Relaxed structures: amorphous As35Se34S31

A learned potential made each cell by melting and quenching, and DFT then relaxed it at 0 K.

A cell of the glass, with its volume free (As34S30Se33), relaxed in r2SCAN+rVV10:
97
Lattice="13.8657 0 0 0 13.8657 0 0 0 13.8657" pbc="T T T"
As 1.926 0.577 0.144
S 8.86 5.214 0.238
S 3.488 2.17 0.275
Se 4.183 8.24 0.582
S 0.139 1.806 0.904
S 10.981 0.409 1.034
S 7.174 2.345 1.092
S 7.702 8.916 1.327
S 0.342 7.513 1.466
As 12.984 9.391 1.452
As 9.554 12.668 1.534
As 10.474 4.495 1.659
As 5.716 0.859 2.038
As 5.62 9.607 2.025
As 6.368 4.111 2.225
Se 2.435 13.422 2.287
As 12.864 12.51 2.411
S 0.958 2.782 2.485
Se 2.956 5.688 2.582
Se 10.83 6.548 2.988
As 1.995 7.884 2.995
S 10.922 11.578 3.034
As 11.617 2.046 3.257
Se 0.102 10.463 3.368
Se 5.001 2.563 3.62
S 8.177 4.299 3.574
As 8.579 6.538 3.841
Se 5.253 8.111 3.837
As 1.544 1.112 3.89
Se 9.566 1.11 3.904
S 7.326 11.752 3.937
Se 6.491 13.855 4.205
Se 13.176 0.119 4.37
As 2.277 5.026 4.826
Se 0.902 6.962 5.039
Se 11.546 3.571 5.191
S 4.176 11.233 5.419
Se 9.244 9.451 5.542
As 8.939 11.866 5.566
As 5.847 9.715 5.684
As 9.556 2.457 5.949
As 5.793 4.806 6.068
S 8.952 6.153 6.088
S 3.864 5.948 6.263
S 7.072 6.653 6.713
As 11.39 9.015 6.651
Se 11.861 11.427 6.704
As 3.068 2.389 6.948
S 4.223 0.502 7.195
S 0.903 1.585 7.193
Se 7.218 12.028 7.294
Se 10.676 0.83 7.375
As 3.227 10.483 7.352
S 4.73 8.82 7.495
Se 0.079 4.968 7.731
Se 0.028 11.691 7.847
Se 6.137 3.468 8.071
Se 0.499 8.375 8.591
S 11.227 2.596 8.66
Se 10.264 8.469 8.685
As 1.716 6.278 8.92
As 0.575 2.921 8.98
S 4.306 11.629 9.056
As 8.683 11.602 9.149
As 3.171 13.567 9.073
Se 2.99 3.221 9.223
As 12.76 13.117 9.481
Se 6.533 5.185 9.698
As 11.839 7.058 9.911
S 7.978 13.647 9.894
S 7.253 10.017 10.046
S 11.615 11.61 10.73
Se 11.252 2.16 10.809
Se 3.715 8.347 10.784
As 0.383 9.331 10.845
Se 4.375 0.712 10.913
S 1.023 5.828 11.045
S 10.129 5.903 10.982
S 0.44 13.326 11.139
S 6.169 4.173 11.598
Se 8.448 8.995 11.585
As 5.654 12.652 11.57
Se 9.111 2.5 11.7
S 12.304 8.421 11.663
As 8.924 0.081 11.925
As 1.789 7.687 12.085
As 4.943 9.472 12.537
As 12.722 12.428 12.556
Se 2.593 3.668 12.692
Se 4.467 5.055 12.731
As 10.521 6.491 13.116
Se 3.984 11.638 13.051
S 6.955 13.731 13.126
As 7.848 10.414 13.478
Se 0.353 10.699 13.524
S 9.979 11.146 13.696
Se 12.176 4.867 13.846

A cell of the glass, with its volume free (As36S32Se35), relaxed in r2SCAN+rVV10:
103
Lattice="14.2093 0 0 0 14.2093 0 0 0 14.2093" pbc="T T T"
As 0.082 8.581 0.012
As 5.053 6.728 0.074
S 12.075 9.174 0.063
S 3.296 9.548 0.171
Se 3.847 1.657 0.308
Se 13.668 6.385 0.874
As 11.491 7.384 1.34
As 4.899 3.59 1.384
Se 6.918 14.063 1.38
Se 2.924 5.044 1.776
Se 8.194 8.644 1.772
As 12.453 1.101 1.921
Se 9.162 3.042 1.888
Se 12.803 12.872 1.89
As 0.965 12.714 1.95
S 11.168 3.876 2.249
Se 3.138 10.095 2.321
Se 8.243 10.887 2.356
As 4.733 13.682 2.425
Se 0.432 1.918 2.531
Se 0.876 10.441 2.833
S 7.121 5.808 2.929
As 6.356 7.928 3.179
S 9.416 13.754 3.446
S 4.436 1.234 3.848
As 8.679 1.672 3.883
S 5.524 12.206 4.041
Se 1.377 7.2 4.053
S 11.275 11.183 4.418
As 10.912 4.391 4.463
As 5.939 4.721 4.552
As 9.049 10.753 4.72
As 13.757 1.92 4.785
S 9.287 8.536 4.946
As 11.206 13.404 4.863
Se 13.199 4.281 5.135
As 2.576 5.399 5.087
S 10.418 2.274 5.177
As 3.53 12.115 5.169
S 7.276 8.379 5.257
Se 4.679 6.505 5.556
As 5.577 0.589 5.72
S 1.548 1.903 5.827
S 7.697 4.628 5.979
As 14.123 7.263 5.987
Se 4.157 10.039 6.288
Se 0.616 9.507 6.384
Se 13.972 12.762 6.481
S 4.918 2.541 6.744
S 3.978 13.609 6.849
Se 10.133 12.993 7.042
Se 1.485 5.828 7.188
As 12.951 10.676 7.331
As 8.662 0.619 7.509
As 6.819 3.406 7.688
As 6.754 11.667 7.705
Se 0.733 1.827 7.874
S 11.099 7.443 7.885
Se 8.773 10.433 8.423
As 3.405 10.801 8.475
As 0.794 13.647 8.494
S 7.783 8.438 8.622
S 12.193 4.239 8.744
S 7.128 13.705 8.746
S 5.765 5.037 8.866
As 3.687 4.069 8.974
Se 12.688 6.382 8.988
S 2.815 8.72 9.23
S 9.962 1.273 9.27
As 9.397 7.093 9.421
S 5.478 11.004 9.431
S 13.668 10.638 9.476
Se 13.21 14.128 10.035
As 11.98 12.04 10.067
Se 4.158 2.208 10.5
Se 2.651 5.446 10.62
As 8.434 2.152 10.686
As 11.754 3.345 10.806
S 10.424 8.336 11.003
S 9.606 3.974 11.301
As 2.669 8.988 11.489
S 2.699 11.278 11.45
As 8.778 12.791 11.621
Se 1.011 2.171 11.804
Se 0.352 8.296 11.804
S 7.519 6.621 11.865
Se 5.534 13.696 12.01
As 2.97 3.534 12.14
Se 5.623 7.713 12.107
Se 12.761 4.954 12.254
Se 12.15 12.232 12.456
S 6.838 12.05 12.584
Se 9.005 0.761 12.659
As 9.022 8.081 12.783
Se 10.043 11.541 13.239
As 14.026 3.334 13.529
As 3.239 11.728 13.622
As 6.159 1.175 13.707
Se 12.445 1.54 13.763
S 5.741 4.6 13.774
S 1.063 12.239 13.947
S 2.822 6.2 14.114
Se 9.903 6.242 14.098

A cell of the glass, with its volume free (As34S30Se33), relaxed in r2SCAN+rVV10:
97
Lattice="13.8952 0 0 0 13.8952 0 0 0 13.8952" pbc="T T T"
S 12.875 7.034 0.223
S 5.113 4.958 0.325
S 0.596 12.258 0.352
As 2.169 10.67 0.471
S 9.97 10.702 0.682
Se 10.239 0.52 0.871
S 13.317 1.813 0.894
S 4.737 9.023 0.872
As 9.239 6.365 1.071
Se 6.745 8.041 1.157
As 13.036 9.015 1.288
Se 8.516 4.139 1.455
Se 7.186 12.357 1.516
Se 3.603 12.117 1.713
As 1.793 13.739 1.665
As 2.338 7.008 1.84
Se 2.109 3.619 1.869
As 6.223 4.472 2.237
S 0.883 5.374 2.406
As 8.616 10.613 2.501
S 0.982 8.644 2.638
As 11.179 6.347 2.71
S 11.35 8.607 2.752
Se 6.418 6.764 3.082
As 11.764 12.091 3.207
Se 7.823 1.417 3.536
S 4.224 1.05 3.613
Se 12.08 0.461 3.978
S 9.669 12.018 4
S 9.851 6.631 4.524
As 6.052 0.122 4.625
S 10.456 3.306 4.627
S 1.04 2.01 4.825
Se 4.12 8.655 4.763
As 0.344 13.765 4.858
Se 12.972 10.865 4.993
S 5.7 10.084 5.246
Se 3.792 4.107 5.452
As 3.18 1.652 5.577
As 8.559 2.464 5.553
S 7.334 4.436 5.647
As 13.317 7.443 5.619
Se 13.014 5.067 5.9
As 10.918 9.811 5.855
As 10.591 5.085 6.009
Se 2.275 9.555 6.024
Se 2.883 12.726 6.242
Se 5.965 1.158 6.833
As 5.626 3.622 6.919
Se 1.482 7.511 6.904
S 7.608 7.794 6.883
S 11.893 8.26 7.22
Se 13.473 13.525 7.241
As 6.6 9.784 7.367
Se 10.196 11.391 7.528
Se 12.422 1.774 7.643
As 1.618 0.967 8.224
S 10.38 1.494 8.246
As 5.007 6.598 8.322
S 2.94 13.11 8.419
Se 1.793 4.797 8.674
As 8.482 6.703 8.683
Se 4.787 8.978 8.744
S 0.572 10.069 9.019
As 11.262 10.681 9.577
S 6.608 6.061 9.828
S 5.815 12.105 9.934
Se 3.269 6.222 9.962
Se 0.515 3.577 10.143
S 9.299 8.234 10.113
As 7.874 10.062 10.122
S 12.407 12.586 10.223
Se 8.142 2.353 10.348
S 1.36 1.484 10.39
As 10.138 1.045 10.522
Se 12.656 6.85 10.544
Se 4.869 0.93 10.652
As 0.654 8.448 10.678
As 0.501 11.62 10.672
S 9.537 11.454 10.827
Se 4.266 3.16 11.403
As 6.991 0.686 11.722
Se 11.609 2.5 11.728
Se 3.325 10.296 11.93
As 5.541 11.595 12.016
S 13.662 9.978 12.12
S 6.977 9.813 12.201
As 11.419 7.687 12.448
As 6.279 3.785 12.653
Se 10.138 5.677 12.832
As 4.225 8.12 12.754
As 12.138 0.634 13.236
Se 2.092 7.089 13.295
S 6.601 1.772 13.656
As 1.186 2.834 13.692
Se 2.873 1.11 13.833
As 8.939 12.579 13.765

A cell of the glass, with its volume free (As36S32Se35), relaxed in r2SCAN+rVV10:
103
Lattice="14.1308 0 0 0 14.1308 0 0 0 14.1308" pbc="T T T"
S 1.437 11.986 0.008
Se 6.091 2.453 0.139
S 10.487 4.403 0.297
As 1.681 6.627 0.413
S 3.435 8.033 0.635
Se 5.02 13.425 0.575
As 8.534 13.576 0.656
Se 13.823 3.751 1.068
As 6.483 4.721 1.054
S 8.298 7.725 1.247
As 4.557 11.104 1.205
As 12.421 7.206 1.257
As 4.039 2.469 1.437
S 11.435 9.251 1.442
S 10.075 12.23 1.517
S 9.174 1.509 1.577
S 4.38 4.703 1.897
Se 13.785 0.119 2.102
Se 11.646 4.146 2.122
As 1.664 12.783 2.058
As 6.658 13.504 2.379
As 9.552 8.981 2.665
Se 6.453 11.121 2.732
Se 6.84 7.4 2.861
Se 10.782 1.046 2.998
Se 0.892 3.676 3.071
S 1.679 9.475 3.215
Se 0.261 11.161 3.223
Se 8.145 4.052 3.552
As 9.762 13.057 3.627
As 1.688 5.89 3.79
Se 10.319 7.09 4.019
As 8.17 6.254 4.629
Se 1.882 0.735 4.825
S 11.638 12.449 4.778
Se 13.949 7.034 4.878
S 11.439 10.427 4.975
Se 8.905 2.538 5.205
S 4.002 8.259 5.295
S 3.452 11.624 5.308
As 2.259 9.691 5.409
Se 12.414 4.049 5.502
Se 5.34 1.567 5.724
S 2.106 4.703 5.684
As 12.828 1.75 6.203
S 8.21 9.784 6.217
As 1.773 12.865 6.189
S 7.72 13.197 6.331
As 0.026 5.328 6.59
As 3.085 1.713 6.734
As 7.583 3.516 6.97
As 10.295 10.298 6.956
S 5.226 5.722 7.098
Se 11.257 8.12 7.316
As 6.925 11.293 7.318
As 3.678 7.359 7.38
Se 10.809 1.299 7.459
As 6.283 0.345 7.56
Se 9.361 5.06 7.737
S 2.942 13.89 7.854
Se 0.171 2.416 8.028
As 6.704 6.904 8.439
S 7.712 1.885 8.484
S 13.491 10.546 8.492
S 5.117 8.526 8.715
As 11.106 3.93 8.999
S 1.323 10.642 8.996
As 11.841 13.94 9.072
Se 8.271 11.339 9.364
S 12.233 5.881 9.547
As 10.62 7.428 9.529
S 4.458 2.208 9.662
As 13.885 1.016 9.943
Se 4.659 11.63 9.878
Se 1.736 8.761 10.136
Se 2.589 3.211 10.293
Se 6.217 5.409 10.273
As 11.989 11.022 10.273
S 10.568 0.047 10.86
Se 9.648 3.61 10.904
S 6.806 0.123 10.955
As 6.71 11.926 11.122
Se 11.978 8.714 11.196
S 12.995 2.548 11.346
Se 7.777 8.444 11.31
Se 3.471 12.934 11.397
As 4.779 0.844 11.535
Se 13.789 12.013 11.496
As 10.924 1.953 12.064
As 7.683 6.132 12.059
S 2.143 9.653 12.116
Se 1.808 5.887 12.237
S 9.701 11.311 12.336
As 3.446 4.11 12.386
As 4.101 8.575 12.672
As 9.709 9.224 12.68
Se 11.49 6.148 13.406
S 5.903 6.124 13.481
S 5.528 10.124 13.528
Se 2.33 2.514 13.843
As 13.264 12.031 13.857
S 13.234 0.151 14.112
Se 0.007 8.309 14.095

A cell of the glass, with its volume free (As34S30Se33), relaxed in r2SCAN+rVV10:
97
Lattice="13.8472 0 0 0 13.8472 0 0 0 13.8472" pbc="T T T"
As 5.398 3.077 0.006
Se 2.307 7.368 0.624
S 3.991 1.433 0.728
S 8.419 2.507 0.825
Se 12.348 2.884 0.907
Se 5.906 8.293 1.027
As 12.817 0.548 1.298
Se 4.636 5.044 1.257
Se 9.58 11.63 1.259
Se 2.308 12.229 1.787
Se 8.948 6.892 2.194
S 5.888 12.572 2.262
As 9.817 3.47 2.386
As 5.323 0.954 2.48
As 11.324 6.926 2.66
S 3.169 10.486 2.813
S 0.223 0.982 3.149
S 12.756 11.733 3.089
Se 0.522 6.032 3.397
S 10.46 1.629 3.603
S 11.281 8.978 3.642
As 13.47 9.61 3.582
Se 7.76 3.693 3.681
As 0.844 12.747 3.685
As 4.844 11.57 3.994
S 3.715 0.712 4.071
As 8.238 1.328 4.092
S 6.356 9.841 4.141
As 12.873 4.28 4.306
S 3.433 7.413 4.336
S 2.794 3.812 4.418
S 11.062 5.64 4.522
S 9.097 11.782 4.877
As 2.046 5.858 5.211
Se 6.716 6.497 5.32
S 4.926 1.362 5.584
Se 13.744 9.869 5.997
As 7.284 10.903 5.957
As 4.809 7.795 6.147
As 4.069 3.419 6.214
S 8.244 1.344 6.342
As 2.21 10.645 6.32
S 13.3 4.271 6.535
Se 11.75 13.573 6.512
As 0.446 2.172 6.686
As 10.449 11.509 6.698
As 10.07 2.552 6.837
As 7.028 4.681 6.905
Se 2.084 13.017 6.895
Se 8.333 9.018 7.087
S 9.259 4.688 7.24
S 3.814 6.428 7.697
Se 2.48 2.639 7.878
S 13.782 7.464 8.336
S 9.016 12.25 8.359
Se 5.651 2.109 8.661
Se 2.55 10.183 8.678
As 11.621 0.215 8.861
Se 13.617 1.581 8.933
S 9.998 1.843 9.001
Se 7.012 5.614 9.164
As 1.027 5.68 9.177
Se 5.224 7.187 9.215
As 8.738 10.167 9.208
As 1.565 12.375 9.162
As 5.199 13.652 9.381
As 11.26 5.067 9.541
Se 12.299 10.318 9.747
S 10.69 7.245 9.865
Se 6.499 10.602 10.051
As 12.787 8.028 10.285
Se 3.073 13.658 10.52
S 13.269 4.944 10.624
As 6.582 2.526 10.829
Se 2.369 6.521 11.033
S 6.426 0.268 11.221
Se 10.176 4.121 11.53
S 6.685 9.005 11.576
Se 4.451 3.358 11.673
As 13.229 11.009 11.933
Se 3.162 9.765 11.976
Se 11.643 12.768 12.335
Se 7.404 5.652 12.697
As 13.802 2.707 12.768
As 0.903 6.059 12.921
As 10.224 10.873 12.918
S 4.431 11.249 12.984
Se 9.398 1.147 13.241
Se 10.889 5.6 13.19
As 5.2 6.568 13.304
S 12.112 9.602 13.317
Se 0.759 0.53 13.443
S 1.662 9.25 13.518
As 6.391 10.205 13.489
S 1.657 3.993 13.551
As 9.035 7.167 13.59
Se 8.23 12.997 13.725

A cell of the glass, with its volume free (As36S32Se35), relaxed in r2SCAN+rVV10:
103
Lattice="14.2055 0 0 0 14.2055 0 0 0 14.2055" pbc="T T T"
As 12.326 7.434 0.044
Se 7.26 6.777 0.447
As 11.659 10.912 0.484
S 0.412 9.656 0.596
S 13.716 4.307 0.786
As 2.572 9.054 1.221
As 8.428 2.983 1.35
Se 3.321 5.663 1.407
S 3.517 11.096 1.362
Se 11.035 8.852 1.574
S 4.429 2.082 1.917
S 7.489 0.913 1.992
S 11.434 12.314 2.239
S 10.351 2.783 2.272
As 2.813 3.528 2.621
As 6.427 6.047 2.592
Se 13.621 12.636 2.685
As 13.275 3.535 2.87
S 0.461 1.735 2.998
Se 8.139 12.261 3.333
Se 8.71 6.343 3.362
As 9.086 0.288 3.462
Se 5.348 8.071 3.465
As 4.663 13.186 3.474
Se 2.083 8.589 3.555
As 5.76 2.56 3.704
Se 13.949 8.918 3.77
As 13.003 0.473 3.861
S 2.398 12.887 3.888
Se 0.34 5.178 4.103
Se 3.922 3.977 4.651
Se 9.765 11.429 4.842
Se 5.173 11.418 5.027
Se 5.327 0.632 5.103
S 8.203 5.218 5.231
Se 13.568 10.56 5.391
Se 11.565 6.273 5.538
Se 8.259 1.164 5.612
As 2.781 11.381 5.564
As 5.282 7.049 5.694
As 13.067 4.424 5.886
As 1.965 0.671 5.966
Se 13.776 0.224 6.127
S 10.335 1.986 6.107
As 7.997 9.018 6.089
S 3.108 6.934 6.295
S 8.6 11.107 6.694
As 9.66 5.661 6.894
Se 5.776 8.945 7.097
As 13.721 8.859 7.135
Se 2.704 13.057 7.353
Se 5.714 4.699 7.755
Se 0.108 5.287 7.757
Se 9.284 7.908 7.78
Se 2.45 2.168 7.883
As 3.343 5.389 7.977
Se 1.681 9.443 8.152
As 10.075 1.631 8.314
S 5.76 1.218 8.486
S 11.424 3.435 8.747
S 11.598 14.174 8.708
As 0.473 3.062 8.833
Se 12.5 10.027 8.865
Se 6.067 12.14 9.059
As 0.445 11.043 9.471
As 5.56 3.164 9.647
S 3.486 6.789 9.791
S 11.378 6.327 9.988
S 7.761 3.272 10.199
As 1.385 6.183 10.438
S 5.204 10.61 10.361
As 5.673 14.171 10.375
S 1.819 3.93 10.484
As 10.904 4.273 10.795
Se 3.292 13.898 10.81
As 11.551 0.379 10.939
Se 9.951 12.775 11.061
Se 1.438 9.733 11.218
S 13.638 13.775 11.346
S 6.656 7.654 11.508
As 7.044 9.914 11.516
As 10.477 7.665 11.631
S 12.848 3.77 11.865
As 7.919 4.139 12.318
S 4.769 5.14 12.351
S 12.388 8.682 12.35
As 0.109 1.221 12.805
Se 1.644 6.67 12.811
As 3.59 0.773 12.965
S 5.87 3.634 13.211
Se 0.907 11.03 13.17
S 9.183 12.856 13.155
S 8.761 2.299 13.308
S 10.504 6.245 13.411
As 5.367 7.449 13.373
As 4.165 11.422 13.416
As 2.719 4.697 13.542
Se 6.241 10.174 13.808
Se 5.242 13.513 13.925
As 11.886 3.319 13.952
S 9.498 11.025 13.98
S 12.502 1.12 14.144
Se 1.667 14.151 14.166
